Relaxed structures: Ba2Nb2O7

In Ba2Nb2O7, one Nb atom in 8 (6-fold site) was replaced by Zr, Sn or Hf. All runs used one cell of 44 atoms, in which the atoms and the lattice relaxed.

Ba2Nb2O7 (Cmc21), relaxed in HSE06:
{"group": "Cmc2_1", "cell": {"a": 3.971, "b": 27.516, "c": 6.091}, "sites": [["Ba", "4a", 0, 0.0501, 0.0039], ["Ba", "4a", 0, 0.2029, 0.5982], ["Nb", "4a", 0, 0.3376, 0.5676], ["Nb", "4a", 0, 0.437, 0.0099], ["O", "4a", 0, 0.0542, 0.4701], ["O", "4a", 0, 0.1517, 0.0258], ["O", "4a", 0, 0.2878, 0.3629], ["O", "4a", 0, 0.3003, 0.8077], ["O", "4a", 0, 0.3897, 0.2147], ["O", "4a", 0, 0.4044, 0.7179], ["O", "4a", 0, 0.492, 0.1982]]}

Ba2Nb2O7 (started in Cmc21), relaxed in r2SCAN:
{"group": "P2_1", "cell": {"a": 4.019, "b": 6.015, "c": 13.781, "beta": 98.38}, "sites": [["Ba", "2a", 0.0515, 0.4923, 0.1029], ["Ba", "2a", 0.2007, 0.9209, 0.4013], ["Nb", "2a", 0.3363, 0.944, 0.6727], ["Nb", "2a", 0.439, 0.4858, 0.8781], ["O", "2a", 0.053, 0.0161, 0.106], ["O", "2a", 0.1528, 0.4757, 0.3056], ["O", "2a", 0.2874, 0.1567, 0.5747], ["O", "2a", 0.2967, 0.7047, 0.5934], ["O", "2a", 0.3907, 0.2748, 0.7815], ["O", "2a", 0.4029, 0.7707, 0.8058], ["O", "2a", 0.4943, 0.2815, 0.9885]]}

Zr substituting for Nb (6-fold site) in Ba2Nb2O7 (Cmc21), 1 in 8, spin-polarized, relaxed in HSE06:
44
Lattice="-4.0459 -0.0111 5.9329 -4.0277 0.0105 -5.9204 -2.0194 -13.9491 0.0293" pbc="T T T"
Ba -4.023 -5.841 -3.321
Nb -3.943 -9.49 -3.232
O -6.071 -9.729 -3.108
Nb -6.003 -1.613 -3.061
Ba -6.037 -12.512 -3.008
O -4.062 -1.371 -2.923
O -4.041 -8.166 -1.944
O -6.058 -5.575 -1.683
O -2.024 -5.791 -1.528
O -2.04 -2.65 -1.47
O -8.078 -11.016 -1.362
O -4.039 -11.018 -1.367
O -6.069 -2.643 -1.426
O -8.101 -13.801 -1.301
O -4.064 -13.8 -1.304
Ba -2.006 -8.495 -0.364
Ba -6.047 -8.126 -0.39
Nb -6.06 -4.446 -0.252
Zr -2.023 -4.311 -0.21
Nb -8.023 -12.301 -0.072
Nb -3.993 -12.306 -0.084
O -8.002 -4.122 -0.058
O -4.126 -4.122 -0.056
Ba -8.044 -1.384 -0.076
Ba -4.045 -1.384 -0.083
O -6.087 -12.502 0.084
O -2.05 -12.488 0.077
O -2.028 -6.039 0.882
O -6.065 -5.801 1.025
O -8.023 -8.362 1.308
O -4.059 -8.374 1.298
O -6.064 -2.849 1.539
O -4.069 -11.266 1.597
O -8.108 -11.248 1.593
O -2.02 -2.941 1.584
O -6.085 -0.069 1.614
O -2.046 -0.12 1.614
Ba -4.065 -5.855 2.606
Nb -3.964 -9.505 2.695
Nb -6.013 -1.594 2.83
Ba -6.038 -12.532 2.92
O -6.08 -9.774 2.896
O -4.066 -1.386 3.001
O -4.057 -8.177 3.98

Zr substituting for Nb (6-fold site) in Ba2Nb2O7 (Cmc21), 1 in 8, spin-polarized, relaxed in PBEsol (doubtful: it relaxed to a cell whose proportions differ from the given one's by over 8%):
44
Lattice="-4.0462 -0.0036 5.8579 -4.0425 0.0052 -5.8555 -2.0194 -13.7344 0.0119" pbc="T T T"
Ba -4.042 -5.699 -3.17
Nb -3.978 -9.315 -3.118
Ba -6.056 -12.286 -3.017
O -6.071 -9.565 -3.049
Nb -6.063 -1.534 -3.035
O -4.049 -1.331 -2.97
O -4.05 -8.02 -1.803
O -2.027 -5.76 -1.57
O -6.071 -5.636 -1.58
O -8.088 -10.888 -1.468
O -4.05 -10.892 -1.466
O -6.07 -2.685 -1.496
O -2.027 -2.668 -1.517
O -8.094 -13.668 -1.446
O -4.048 -13.665 -1.44
Ba -6.059 -8.084 -0.259
Ba -2.012 -8.188 -0.248
Nb -6.071 -4.435 -0.198
Zr -2.027 -4.358 -0.179
Nb -8.078 -12.158 -0.107
Nb -4.036 -12.169 -0.108
O -8.026 -4.12 -0.1
O -4.116 -4.122 -0.1
Ba -8.082 -1.411 -0.105
Ba -4.054 -1.412 -0.106
O -6.074 -12.345 -0.021
O -2.024 -12.339 -0.023
O -2.026 -5.866 1.135
O -6.072 -5.742 1.117
O -8.064 -8.124 1.364
O -4.055 -8.129 1.36
O -6.071 -2.799 1.435
O -8.096 -11.019 1.464
O -4.055 -11.029 1.47
O -2.026 -2.815 1.465
O -6.073 -0.018 1.458
O -2.027 -0.034 1.457
Nb -3.983 -9.322 2.736
Ba -4.058 -5.706 2.686
Ba -6.057 -12.292 2.84
O -6.074 -9.578 2.842
Nb -6.065 -1.538 2.783
O -4.05 -1.337 2.886
O -4.041 -8.026 4.052

Zr substituting for Nb (6-fold site) in Ba2Nb2O7 (Cmc21), 1 in 8, spin-polarized, relaxed in r2SCAN:
44
Lattice="-4.0753 -0.0098 5.9219 -4.0607 0.01 -5.9121 -2.0336 -13.8233 0.0267" pbc="T T T"
Ba -4.059 -5.71 -3.271
Nb -3.983 -9.36 -3.193
O -6.117 -9.605 -3.089
Nb -6.037 -1.582 -3.054
Ba -6.079 -12.372 -3.01
O -4.094 -1.357 -2.955
O -4.061 -8.055 -1.887
O -6.107 -5.605 -1.654
O -2.041 -5.787 -1.53
O -6.117 -2.654 -1.453
O -2.058 -2.662 -1.493
O -8.16 -13.702 -1.371
O -4.092 -13.703 -1.369
O -8.147 -10.899 -1.391
O -4.073 -10.905 -1.394
Ba -2.021 -8.456 -0.306
Ba -6.095 -8.148 -0.34
Nb -6.109 -4.458 -0.228
Zr -2.039 -4.324 -0.192
Nb -8.079 -12.2 -0.081
Nb -4.015 -12.21 -0.088
O -8.069 -4.126 -0.07
O -4.155 -4.128 -0.069
Ba -8.105 -1.4 -0.081
Ba -4.07 -1.4 -0.085
O -6.135 -12.388 0.041
O -2.064 -12.38 0.034
O -2.044 -5.997 0.967
O -6.114 -5.792 1.066
O -8.103 -8.216 1.335
O -4.085 -8.226 1.324
O -8.171 -11.113 1.55
O -6.107 -2.849 1.518
O -6.133 -0.051 1.545
O -2.065 -0.092 1.542
O -4.092 -11.13 1.556
O -2.036 -2.925 1.565
Ba -4.096 -5.722 2.645
Nb -4.002 -9.374 2.722
Nb -6.046 -1.572 2.821
Ba -6.079 -12.391 2.905
O -6.124 -9.648 2.875
O -4.099 -1.37 2.962
O -4.093 -8.065 4.026

Sn substituting for Nb (6-fold site) in Ba2Nb2O7 (Cmc21), 1 in 8, spin-polarized, relaxed in HSE06:
44
Lattice="-4.0306 -0.0187 5.9302 -4.0185 0.0175 -5.922 -2.014 -13.9028 0.0455" pbc="T T T"
Ba -4.027 -5.75 -3.326
Nb -3.948 -9.44 -3.247
O -6.051 -9.703 -3.11
Ba -6.028 -12.473 -3.007
Nb -6.01 -1.617 -3.047
O -4.045 -1.392 -2.902
O -4.039 -8.115 -1.97
O -6.039 -5.573 -1.656
O -2.018 -5.752 -1.513
O -8.052 -10.98 -1.37
O -4.026 -10.989 -1.373
O -2.023 -2.665 -1.401
O -6.046 -2.65 -1.416
O -8.069 -13.774 -1.299
O -4.046 -13.779 -1.295
Ba -2.003 -8.337 -0.39
Ba -6.03 -8.102 -0.392
Nb -6.042 -4.446 -0.229
Sn -2.019 -4.26 -0.157
Nb -8.02 -12.254 -0.083
Nb -3.998 -12.264 -0.086
Ba -8.019 -1.392 -0.059
Ba -4.046 -1.391 -0.062
O -7.977 -4.123 -0.043
O -4.109 -4.12 -0.041
O -6.062 -12.472 0.082
O -2.033 -12.466 0.079
O -2.019 -5.957 0.897
O -6.043 -5.804 1.044
O -8.013 -8.333 1.286
O -4.034 -8.338 1.279
O -8.073 -11.232 1.586
O -4.052 -11.24 1.589
O -2.016 -2.954 1.573
O -6.046 -2.883 1.596
O -6.053 -0.118 1.639
O -2.03 -0.142 1.629
Ba -4.033 -5.767 2.603
Nb -3.958 -9.46 2.678
Ba -6.026 -12.495 2.92
O -6.058 -9.733 2.871
Nb -6.017 -1.609 2.871
O -4.039 -1.412 3.024
O -4.029 -8.131 3.954

Sn substituting for Nb (6-fold site) in Ba2Nb2O7 (Cmc21), 1 in 8, spin-polarized, relaxed in PBEsol (doubtful: it relaxed to a cell whose proportions differ from the given one's by over 8%):
44
Lattice="-4.0529 -0.0053 5.8256 -4.0477 0.0064 -5.8223 -2.0231 -13.6874 0.0155" pbc="T T T"
Nb -3.994 -9.269 -3.057
Ba -4.053 -5.632 -3.081
Ba -6.051 -12.239 -3.009
O -6.083 -9.526 -3.035
Nb -6.033 -1.513 -3.011
O -4.067 -1.331 -2.989
O -4.058 -8.001 -1.732
O -8.116 -13.66 -1.51
O -4.067 -13.653 -1.487
O -8.106 -10.883 -1.506
O -4.06 -10.89 -1.505
O -2.033 -5.752 -1.483
O -6.082 -5.663 -1.514
O -6.085 -2.71 -1.543
O -2.036 -2.72 -1.533
Ba -2.017 -8.181 -0.182
Ba -6.075 -8.053 -0.183
O -6.101 -12.322 -0.064
O -2.034 -12.318 -0.066
Nb -4.001 -12.151 -0.109
Nb -8.053 -12.123 -0.109
Nb -6.083 -4.434 -0.148
Sn -2.034 -4.261 -0.133
O -8.036 -4.124 -0.108
O -4.132 -4.124 -0.105
Ba -8.071 -1.422 -0.109
Ba -4.052 -1.42 -0.109
O -2.031 -5.798 1.164
O -6.085 -5.714 1.184
O -8.115 -10.961 1.403
O -4.067 -10.962 1.407
O -8.092 -8.06 1.408
O -4.057 -8.055 1.399
O -6.087 -2.775 1.402
O -2.03 -2.79 1.392
O -6.093 -0.023 1.408
O -2.043 -0.014 1.388
Ba -4.065 -5.641 2.743
Ba -6.052 -12.246 2.811
O -6.088 -9.535 2.819
Nb -3.997 -9.276 2.75
Nb -6.037 -1.523 2.775
O -4.069 -1.34 2.834
O -4.051 -8.013 4.084

Sn substituting for Nb (6-fold site) in Ba2Nb2O7 (Cmc21), 1 in 8, spin-polarized, relaxed in r2SCAN:
44
Lattice="-4.0773 -0.0147 5.8929 -4.0653 0.0142 -5.8849 -2.0365 -13.7659 0.037" pbc="T T T"
Nb -4 -9.303 -3.164
Ba -4.07 -5.613 -3.204
O -6.121 -9.568 -3.078
Ba -6.082 -12.313 -3.002
Nb -6.039 -1.56 -3.034
O -4.103 -1.368 -2.953
O -4.081 -8.016 -1.855
O -6.113 -5.626 -1.594
O -2.045 -5.77 -1.464
O -6.122 -2.676 -1.479
O -2.052 -2.701 -1.466
O -8.165 -13.686 -1.407
O -4.099 -13.69 -1.387
O -8.151 -10.879 -1.417
O -4.08 -10.893 -1.419
Ba -2.026 -8.313 -0.287
Ba -6.103 -8.123 -0.293
Nb -6.116 -4.458 -0.185
Nb -8.086 -12.16 -0.093
Nb -4.014 -12.18 -0.091
Sn -2.044 -4.261 -0.142
O -8.077 -4.13 -0.072
O -4.158 -4.129 -0.071
Ba -8.103 -1.419 -0.075
Ba -4.076 -1.416 -0.078
O -6.145 -12.363 0.015
O -2.062 -12.358 0.009
O -2.045 -5.902 1.004
O -6.118 -5.773 1.121
O -8.124 -8.155 1.346
O -4.081 -8.156 1.337
O -8.172 -11.07 1.507
O -4.097 -11.076 1.513
O -2.044 -2.9 1.504
O -6.117 -2.849 1.52
O -6.132 -0.075 1.527
O -2.062 -0.082 1.508
Nb -4.009 -9.319 2.719
Ba -4.091 -5.629 2.686
O -6.129 -9.593 2.845
Nb -6.045 -1.566 2.831
Ba -6.085 -12.333 2.883
O -4.103 -1.381 2.937
O -4.081 -8.031 4.029

Hf substituting for Nb (6-fold site) in Ba2Nb2O7 (Cmc21), 1 in 8, spin-polarized, relaxed in HSE06:
44
Lattice="-4.0304 -0.0175 5.9426 -4.0183 0.0172 -5.9344 -2.0127 -13.9425 0.0431" pbc="T T T"
Ba -4.013 -5.823 -3.328
Nb -3.938 -9.478 -3.239
O -6.05 -9.724 -3.106
Nb -6.031 -1.623 -3.068
Ba -6.027 -12.511 -3.007
O -4.035 -1.379 -2.923
O -4.028 -8.149 -1.957
O -6.039 -5.573 -1.681
O -2.017 -5.773 -1.525
O -2.019 -2.656 -1.462
O -8.048 -11.003 -1.351
O -4.023 -11.006 -1.355
O -6.043 -2.643 -1.427
O -8.071 -13.791 -1.288
O -4.045 -13.793 -1.289
Ba -1.999 -8.451 -0.372
Ba -6.028 -8.122 -0.393
Nb -6.042 -4.446 -0.249
Hf -2.017 -4.301 -0.196
Nb -8.011 -12.287 -0.066
Nb -3.992 -12.292 -0.076
O -7.979 -4.12 -0.055
O -4.106 -4.119 -0.056
Ba -8.029 -1.378 -0.079
Ba -4.047 -1.379 -0.084
O -6.059 -12.495 0.098
O -2.035 -12.484 0.094
O -2.017 -6.019 0.889
O -6.042 -5.804 1.024
O -8 -8.364 1.306
O -4.042 -8.374 1.299
O -8.075 -11.251 1.609
O -4.052 -11.267 1.613
O -2.018 -2.96 1.588
O -6.046 -2.863 1.552
O -6.05 -0.085 1.626
O -2.023 -0.137 1.626
Ba -4.047 -5.843 2.612
Nb -3.955 -9.5 2.699
Nb -6.037 -1.608 2.841
Ba -6.024 -12.535 2.934
O -6.056 -9.77 2.905
O -4.033 -1.399 3.013
O -4.036 -8.166 3.979

Hf substituting for Nb (6-fold site) in Ba2Nb2O7 (Cmc21), 1 in 8, spin-polarized, relaxed in PBEsol (doubtful: it relaxed to a cell whose proportions differ from the given one's by over 8%):
44
Lattice="-4.0438 -0.007 5.8535 -4.0392 0.0081 -5.8506 -2.0187 -13.7179 0.0189" pbc="T T T"
Ba -4.038 -5.674 -3.16
Nb -3.991 -9.298 -3.11
Ba -6.047 -12.271 -3.009
O -6.067 -9.55 -3.039
Nb -6.044 -1.534 -3.035
O -4.05 -1.335 -2.967
O -4.048 -8.001 -1.798
O -2.025 -5.739 -1.556
O -6.067 -5.631 -1.572
O -8.085 -10.872 -1.458
O -4.047 -10.877 -1.457
O -6.068 -2.686 -1.495
O -2.029 -2.676 -1.512
O -8.092 -13.654 -1.443
O -4.05 -13.652 -1.435
Ba -6.059 -8.077 -0.254
Ba -2.014 -8.178 -0.244
Nb -6.067 -4.43 -0.19
Hf -2.025 -4.333 -0.169
Nb -4.015 -12.155 -0.103
Nb -8.056 -12.145 -0.102
O -8.029 -4.122 -0.098
O -4.105 -4.124 -0.098
Ba -8.067 -1.411 -0.105
Ba -4.047 -1.412 -0.106
O -6.075 -12.334 -0.015
O -2.028 -12.329 -0.017
O -2.025 -5.847 1.131
O -6.069 -5.736 1.123
O -8.063 -8.113 1.366
O -4.053 -8.116 1.361
O -6.068 -2.805 1.437
O -8.093 -11.009 1.47
O -4.054 -11.017 1.475
O -2.026 -2.825 1.458
O -6.073 -0.026 1.456
O -2.03 -0.04 1.455
Nb -3.996 -9.308 2.738
Ba -4.055 -5.687 2.69
Ba -6.048 -12.281 2.843
O -6.07 -9.566 2.844
Nb -6.046 -1.54 2.784
O -4.051 -1.343 2.884
O -4.041 -8.011 4.052

Hf substituting for Nb (6-fold site) in Ba2Nb2O7 (Cmc21), 1 in 8, spin-polarized, relaxed in r2SCAN:
44
Lattice="-4.0747 -0.0132 5.913 -4.0614 0.0133 -5.9041 -2.0337 -13.7963 0.0339" pbc="T T T"
Nb -3.986 -9.334 -3.177
Ba -4.06 -5.676 -3.241
O -6.117 -9.584 -3.081
Nb -6.038 -1.575 -3.05
Ba -6.077 -12.344 -3.006
O -4.096 -1.36 -2.958
O -4.067 -8.036 -1.868
O -6.108 -5.61 -1.63
O -2.041 -5.775 -1.503
O -6.116 -2.661 -1.463
O -2.056 -2.683 -1.498
O -8.16 -13.687 -1.38
O -4.094 -13.692 -1.373
O -8.143 -10.885 -1.395
O -4.074 -10.894 -1.4
Ba -2.022 -8.402 -0.293
Ba -6.096 -8.138 -0.317
Nb -6.109 -4.453 -0.212
Hf -2.039 -4.309 -0.176
Nb -8.077 -12.181 -0.08
Nb -4.012 -12.193 -0.086
O -8.078 -4.128 -0.076
O -4.146 -4.13 -0.076
Ba -8.103 -1.404 -0.083
Ba -4.07 -1.404 -0.088
O -6.135 -12.372 0.035
O -2.063 -12.364 0.028
O -2.044 -5.956 0.989
O -6.114 -5.777 1.087
O -8.106 -8.186 1.348
O -4.083 -8.195 1.337
O -8.169 -11.088 1.538
O -4.093 -11.104 1.544
O -2.041 -2.919 1.546
O -6.11 -2.845 1.509
O -6.13 -0.054 1.535
O -2.061 -0.09 1.529
Nb -4.003 -9.351 2.729
Ba -4.093 -5.692 2.666
Nb -6.046 -1.572 2.821
Ba -6.079 -12.365 2.901
O -6.123 -9.624 2.872
O -4.1 -1.375 2.951
O -4.087 -8.049 4.035
